Relaxed structures: P-3m1 PtSe2(0001) on I-42d CuGaS2(101)

8 cells of PtSe2(0001) on 3 of CuGaS2(101), with [1-100] along [11-1]; the film is strained by −0.3% and −2.9% in the plane and +2.6% along its normal. The learned potential PET-MAD placed the film on the substrate, for up to three pairs of terminations. DFT then relaxed up to 6 Å on each side of the interface, with the rest of the substrate held and the rest of the film rigid, and the same atoms of each slab alone.

The interface (30 Cu, 30 Ga, 24 Pt, 60 S and 48 Se atoms), relaxed in r2SCAN+rVV10:
192
Lattice="-2.6528 5.8653 0 -13.2638 -5.8653 0 0 0 51.84" pbc="T T F"
S -14.59 -0.834 6.601
S -9.284 -0.834 6.601
S -3.979 -0.834 6.601
S -11.998 -3.13 7.588
S -9.345 2.735 7.588
S -4.04 2.735 7.588
Ga -13.644 0.771 7.726
Ga -8.339 0.771 7.726
Ga -3.034 0.771 7.726
Ga -10.619 -1.472 8.28
Ga -5.313 -1.472 8.28
Ga -2.661 4.394 8.28
S -11.863 0.371 9.009
S -6.557 0.371 9.009
S -1.252 0.371 9.009
Cu -13.165 -3.69 9.469
Cu -10.512 2.175 9.469
Cu -5.207 2.175 9.469
S -14.603 -1.992 10.111
S -9.297 -1.992 10.111
S -6.644 3.873 10.111
Cu -13.297 -0.219 10.691
Cu -7.991 -0.219 10.691
Cu -2.686 -0.22 10.691
S -11.937 -4.296 11.303
S -9.284 1.569 11.303
S -3.979 1.569 11.303
Ga -10.611 -2.533 11.893
Ga -7.958 3.332 11.893
Ga -2.653 3.332 11.893
S -11.94 -0.767 12.484
S -6.634 -0.767 12.484
S -3.982 5.098 12.484
Ga -13.264 -4.866 13.076
Ga -10.611 0.999 13.076
Ga -5.306 0.999 13.076
S -9.285 -3.099 13.669
S -6.632 2.767 13.669
S -1.326 2.767 13.669
Cu -13.264 -1.333 14.259
Cu -7.958 -1.333 14.259
Cu -5.306 4.532 14.259
S -14.588 0.433 14.85
S -9.282 0.433 14.85
S -3.977 0.433 14.85
Cu -10.611 -3.666 15.441
Cu -7.958 2.199 15.441
Cu -2.653 2.199 15.441
S -11.937 -1.901 16.031
S -6.632 -1.901 16.031
S -3.979 3.964 16.031
Ga -10.611 -0.134 16.625
Ga -5.306 -0.134 16.625
Ga -2.653 5.732 16.625
S -11.94 1.633 17.216
S -6.634 1.633 17.216
S -1.329 1.633 17.216
Ga -13.264 -2.466 17.808
Ga -7.958 -2.466 17.808
Ga -5.306 3.399 17.808
S -14.59 -0.699 18.401
S -9.285 -0.699 18.401
S -3.979 -0.699 18.401
Cu -13.264 1.066 18.99
Cu -7.958 1.066 18.99
Cu -2.653 1.066 18.99
S -11.935 -3.033 19.582
S -9.282 2.832 19.582
S -3.977 2.832 19.582
Cu -10.611 -1.267 20.173
Cu -5.306 -1.267 20.173
Cu -2.653 4.599 20.173
S -11.937 0.499 20.763
S -6.632 0.499 20.763
S -1.326 0.499 20.763
Ga -13.264 -3.599 21.356
Ga -10.611 2.266 21.356
Ga -5.306 2.266 21.356
S -14.593 -1.833 21.948
S -9.287 -1.833 21.948
S -6.634 4.032 21.948
Ga -13.264 -0.067 22.539
Ga -7.958 -0.067 22.539
Ga -2.653 -0.067 22.539
S -11.937 -4.165 23.133
S -9.285 1.701 23.133
S -3.979 1.701 23.133
Cu -10.611 -2.4 23.722
Cu -7.958 3.466 23.722
Cu -2.653 3.466 23.722
S -11.925 -0.635 24.317
S -6.62 -0.628 24.32
S -3.974 5.224 24.309
Cu -13.259 -4.752 24.901
Cu -10.584 1.112 24.921
Cu -5.309 1.147 24.916
S -14.563 -2.957 25.441
S -9.253 -2.967 25.451
S -6.639 2.916 25.495
Ga -13.247 -1.223 26.094
Ga -7.935 -1.229 26.097
Ga -5.302 4.66 26.088
S -14.55 0.571 26.64
S -3.917 0.605 26.642
S -9.232 0.566 26.673
Ga -10.528 -3.537 27.252
Ga -7.867 2.306 27.336
Ga -2.562 2.381 27.259
S -11.887 -1.778 27.875
S -6.618 -1.797 27.917
S -3.941 4.142 27.877
Cu -5.529 0.165 28.049
Cu -10.891 0.232 28.067
Cu -0.272 0.289 28.08
S -9.538 -4.2 29.126
S -6.744 1.641 29.133
S -1.508 1.792 29.109
Cu -12.883 -3.029 29.421
Cu -8.096 -2.565 29.376
Cu -5.15 3.103 29.393
Se -12.032 -3.533 31.631
Se -8.599 -2.085 31.69
Se -14.997 -1.401 31.705
Se -5.33 -0.631 31.711
Se -11.616 0.075 31.686
Se -8.372 1.569 31.731
Se -2.029 0.745 31.829
Se -4.97 3.052 31.772
Pt -10.765 -1.841 33.007
Pt -13.747 0.346 32.981
Pt -14.076 -3.321 33.065
Pt -7.437 -0.362 33.058
Pt -4.121 1.066 33.113
Pt -10.435 1.815 33.069
Pt -7.122 3.293 33.057
Pt -3.775 4.737 33.167
Se -12.849 -1.552 34.318
Se -13.139 -5.227 34.395
Se -9.925 -3.796 34.358
Se -6.563 -2.311 34.377
Se -3.258 -0.869 34.435
Se -9.554 -0.128 34.36
Se -6.248 1.368 34.412
Se -2.881 2.767 34.459
Se -11.98 -3.482 37.192
Se -8.664 -2.016 37.192
Se -14.964 -1.282 37.192
Se -5.348 -0.549 37.192
Se -11.648 0.184 37.192
Se -2.032 0.917 37.192
Se -8.332 1.65 37.192
Se -5.016 3.117 37.192
Pt -14.083 -3.22 38.532
Pt -10.767 -1.754 38.532
Pt -7.451 -0.287 38.532
Pt -13.751 0.446 38.532
Pt -4.135 1.179 38.532
Pt -10.435 1.912 38.532
Pt -7.119 3.379 38.532
Pt -3.803 4.845 38.532
Se -13.2 -5.158 39.872
Se -9.884 -3.692 39.872
Se -6.569 -2.226 39.872
Se -12.869 -1.492 39.872
Se -3.253 -0.759 39.872
Se -9.553 -0.026 39.872
Se -6.237 1.44 39.872
Se -2.921 2.906 39.872
Se -11.981 -3.4 42.623
Se -8.665 -1.934 42.623
Se -14.966 -1.201 42.623
Se -5.349 -0.468 42.623
Se -11.65 0.265 42.623
Se -2.034 0.999 42.623
Se -8.334 1.732 42.623
Se -5.018 3.198 42.623
Pt -14.084 -3.137 43.947
Pt -10.768 -1.671 43.947
Pt -7.452 -0.204 43.947
Pt -13.753 0.529 43.947
Pt -4.136 1.262 43.947
Pt -10.437 1.995 43.947
Pt -7.121 3.462 43.947
Pt -3.805 4.928 43.947
Se -13.203 -5.074 45.295
Se -9.887 -3.607 45.295
Se -6.571 -2.141 45.295
Se -12.871 -1.408 45.295
Se -3.255 -0.675 45.295
Se -9.555 0.058 45.295
Se -6.239 1.525 45.295
Se -2.923 2.991 45.295

The strained slab of P-3m1 PtSe2(0001) alone (24 Pt and 48 Se atoms), relaxed in r2SCAN+rVV10:
72
Lattice="-2.6528 5.8653 0 -13.2638 -5.8653 0 0 0 26.88" pbc="T T F"
Se -11.957 -3.565 6.683
Se -8.642 -2.099 6.682
Se -14.941 -1.366 6.683
Se -5.326 -0.633 6.682
Se -11.626 0.1 6.682
Se -2.009 0.833 6.683
Se -8.309 1.565 6.684
Se -4.994 3.033 6.682
Pt -14.059 -3.303 8.026
Pt -10.743 -1.837 8.026
Pt -7.428 -0.37 8.026
Pt -13.727 0.363 8.026
Pt -4.111 1.096 8.025
Pt -10.412 1.829 8.026
Pt -7.095 3.296 8.025
Pt -3.779 4.762 8.026
Se -13.177 -5.239 9.349
Se -9.862 -3.772 9.349
Se -6.545 -2.306 9.348
Se -12.846 -1.573 9.349
Se -3.229 -0.84 9.348
Se -9.53 -0.106 9.349
Se -6.214 1.36 9.348
Se -2.898 2.826 9.349
Se -11.97 -3.467 12.096
Se -8.654 -2.001 12.096
Se -14.954 -1.267 12.096
Se -5.338 -0.534 12.096
Se -11.638 0.199 12.096
Se -2.022 0.932 12.096
Se -8.322 1.665 12.096
Se -5.006 3.132 12.096
Pt -14.073 -3.205 13.436
Pt -10.757 -1.739 13.436
Pt -7.441 -0.272 13.436
Pt -13.741 0.461 13.436
Pt -4.125 1.194 13.436
Pt -10.425 1.927 13.436
Pt -7.109 3.394 13.436
Pt -3.793 4.86 13.436
Se -13.19 -5.144 14.775
Se -9.874 -3.677 14.775
Se -6.558 -2.211 14.775
Se -12.859 -1.478 14.775
Se -3.242 -0.745 14.775
Se -9.543 -0.011 14.775
Se -6.227 1.455 14.775
Se -2.911 2.921 14.775
Se -11.971 -3.386 17.526
Se -8.655 -1.919 17.526
Se -14.956 -1.186 17.526
Se -5.339 -0.453 17.526
Se -11.64 0.28 17.526
Se -2.023 1.013 17.526
Se -8.324 1.747 17.526
Se -5.008 3.213 17.526
Pt -14.074 -3.122 18.851
Pt -10.758 -1.656 18.851
Pt -7.442 -0.189 18.851
Pt -13.742 0.544 18.851
Pt -4.126 1.277 18.851
Pt -10.427 2.01 18.851
Pt -7.111 3.477 18.851
Pt -3.795 4.943 18.851
Se -13.193 -5.059 20.198
Se -9.877 -3.592 20.198
Se -6.561 -2.126 20.198
Se -12.861 -1.393 20.198
Se -3.245 -0.66 20.198
Se -9.545 0.073 20.198
Se -6.229 1.54 20.198
Se -2.913 3.006 20.198

The interface (30 Cu, 30 Ga, 24 Pt, 60 S and 48 Se atoms), relaxed in r2SCAN+rVV10:
192
Lattice="-2.6528 5.8653 0 -13.2638 -5.8653 0 0 0 53.76" pbc="T T F"
S -12.258 1.563 7.375
S -6.952 1.563 7.375
S -1.647 1.563 7.375
Cu -13.337 -5.598 7.93
Cu -10.684 0.267 7.93
Cu -5.378 0.267 7.93
Cu -13.569 -3.011 8.582
Cu -8.263 -3.011 8.582
Cu -5.611 2.854 8.582
S -14.495 -0.915 8.882
S -9.19 -0.915 8.882
S -3.884 -0.915 8.882
Ga -13.179 0.956 9.333
Ga -7.873 0.956 9.333
Ga -2.568 0.956 9.333
S -11.903 -3.18 10.038
S -9.251 2.685 10.038
S -3.945 2.685 10.038
Ga -10.619 -1.379 10.628
Ga -5.313 -1.379 10.628
Ga -2.66 4.486 10.628
S -11.946 0.38 11.212
S -6.64 0.38 11.212
S -1.335 0.38 11.212
Cu -13.263 -3.727 11.789
Cu -10.61 2.138 11.789
Cu -5.305 2.138 11.789
S -14.588 -1.967 12.389
S -9.282 -1.967 12.389
S -6.629 3.899 12.389
Cu -13.264 -0.2 12.98
Cu -7.958 -0.2 12.98
Cu -2.653 -0.2 12.98
S -11.937 -4.301 13.57
S -9.285 1.565 13.57
S -3.979 1.565 13.57
Ga -10.611 -2.533 14.163
Ga -7.958 3.332 14.163
Ga -2.653 3.332 14.163
S -11.94 -0.767 14.755
S -6.634 -0.767 14.755
S -3.982 5.098 14.755
Ga -13.264 -4.866 15.346
Ga -10.611 0.999 15.346
Ga -5.306 0.999 15.346
S -9.285 -3.099 15.94
S -6.632 2.767 15.94
S -1.326 2.767 15.94
Cu -13.264 -1.333 16.529
Cu -7.958 -1.333 16.529
Cu -5.306 4.532 16.529
S -14.588 0.433 17.121
S -9.282 0.433 17.121
S -3.977 0.433 17.121
Cu -10.611 -3.666 17.712
Cu -7.958 2.199 17.712
Cu -2.653 2.199 17.712
S -11.937 -1.901 18.301
S -6.632 -1.901 18.301
S -3.979 3.964 18.301
Ga -10.611 -0.134 18.895
Ga -5.306 -0.134 18.895
Ga -2.653 5.732 18.895
S -11.94 1.633 19.487
S -6.634 1.633 19.487
S -1.329 1.633 19.487
Ga -13.264 -2.466 20.078
Ga -7.958 -2.466 20.078
Ga -5.306 3.399 20.078
S -14.59 -0.699 20.672
S -9.285 -0.699 20.672
S -3.979 -0.699 20.672
Cu -13.264 1.066 21.261
Cu -7.958 1.066 21.261
Cu -2.653 1.066 21.261
S -11.935 -3.033 21.852
S -9.282 2.832 21.852
S -3.977 2.832 21.852
Cu -10.611 -1.267 22.444
Cu -5.306 -1.267 22.444
Cu -2.653 4.599 22.444
S -11.937 0.499 23.033
S -6.632 0.499 23.033
S -1.326 0.499 23.033
Ga -13.264 -3.599 23.627
Ga -10.611 2.266 23.627
Ga -5.306 2.266 23.627
S -14.593 -1.833 24.218
S -9.287 -1.833 24.218
S -6.634 4.032 24.218
Ga -13.255 -0.072 24.806
Ga -7.944 -0.075 24.809
Ga -2.642 -0.071 24.809
S -11.935 -4.18 25.402
S -9.273 1.689 25.399
S -3.968 1.694 25.401
Cu -10.614 -2.404 26.006
Cu -7.95 3.462 26.013
Cu -2.645 3.471 26.021
S -11.944 -0.634 26.576
S -6.626 -0.627 26.581
S -3.985 5.242 26.587
Cu -13.173 -4.798 27.241
Cu -10.515 1.047 27.223
Cu -5.215 1.073 27.23
S -14.495 -2.984 27.713
S -9.191 -3.008 27.678
S -6.537 2.883 27.707
Ga -7.952 -1.165 28.39
Ga -13.254 -1.128 28.411
Ga -2.657 -1.123 28.414
Ga -10.947 -3.39 28.991
Ga -8.3 2.436 28.996
Ga -2.993 2.486 29.022
S -14.633 0.525 29.115
S -9.332 0.485 29.089
S -4.039 0.535 29.112
S -6.62 -1.802 30.057
S -11.864 -1.723 30.052
S -3.903 4.178 30.053
Se -12.248 -3.535 32.889
Se -8.94 -2.049 32.877
Se -15.213 -1.321 32.869
Se -5.612 -0.542 32.93
Se -11.926 0.179 32.881
Se -2.298 0.88 32.866
Se -8.577 1.629 32.892
Se -5.322 3.063 32.915
Pt -13.459 -5.253 34.218
Pt -10.149 -3.772 34.237
Pt -6.833 -2.299 34.224
Pt -13.127 -1.577 34.213
Pt -3.515 -0.837 34.243
Pt -9.819 -0.104 34.213
Pt -3.18 2.819 34.209
Pt -6.506 1.365 34.286
Se -14.341 -3.31 35.529
Se -11.029 -1.824 35.547
Se -14.015 0.353 35.545
Se -10.694 1.831 35.545
Se -4.056 4.746 35.549
Se -7.739 -0.387 35.567
Se -4.382 1.107 35.57
Se -7.397 3.32 35.576
Se -12.242 -3.607 38.357
Se -8.926 -2.141 38.357
Se -15.226 -1.408 38.357
Se -5.61 -0.674 38.357
Se -11.91 0.059 38.357
Se -2.294 0.792 38.357
Se -8.594 1.525 38.357
Se -5.278 2.991 38.357
Pt -13.455 -5.335 39.698
Pt -10.139 -3.869 39.698
Pt -6.823 -2.403 39.698
Pt -13.123 -1.67 39.698
Pt -3.507 -0.936 39.698
Pt -9.807 -0.203 39.698
Pt -6.491 1.263 39.698
Pt -3.175 2.729 39.698
Se -14.337 -3.397 41.037
Se -11.021 -1.931 41.037
Se -7.705 -0.464 41.037
Se -14.006 0.269 41.037
Se -4.389 1.002 41.037
Se -10.69 1.735 41.037
Se -7.374 3.202 41.037
Se -4.058 4.668 41.037
Se -12.24 -3.688 43.788
Se -8.924 -2.222 43.788
Se -15.225 -1.489 43.788
Se -5.608 -0.756 43.788
Se -11.909 -0.023 43.788
Se -2.292 0.711 43.788
Se -8.593 1.444 43.788
Se -5.277 2.91 43.788
Pt -13.453 -5.418 45.112
Pt -10.137 -3.952 45.112
Pt -6.821 -2.486 45.112
Pt -13.122 -1.753 45.112
Pt -3.506 -1.02 45.112
Pt -9.806 -0.286 45.112
Pt -6.49 1.18 45.112
Pt -3.174 2.646 45.112
Se -14.335 -3.482 46.46
Se -11.019 -2.015 46.46
Se -7.703 -0.549 46.46
Se -14.003 0.184 46.46
Se -4.387 0.917 46.46
Se -10.687 1.651 46.46
Se -7.371 3.117 46.46
Se -4.055 4.583 46.46
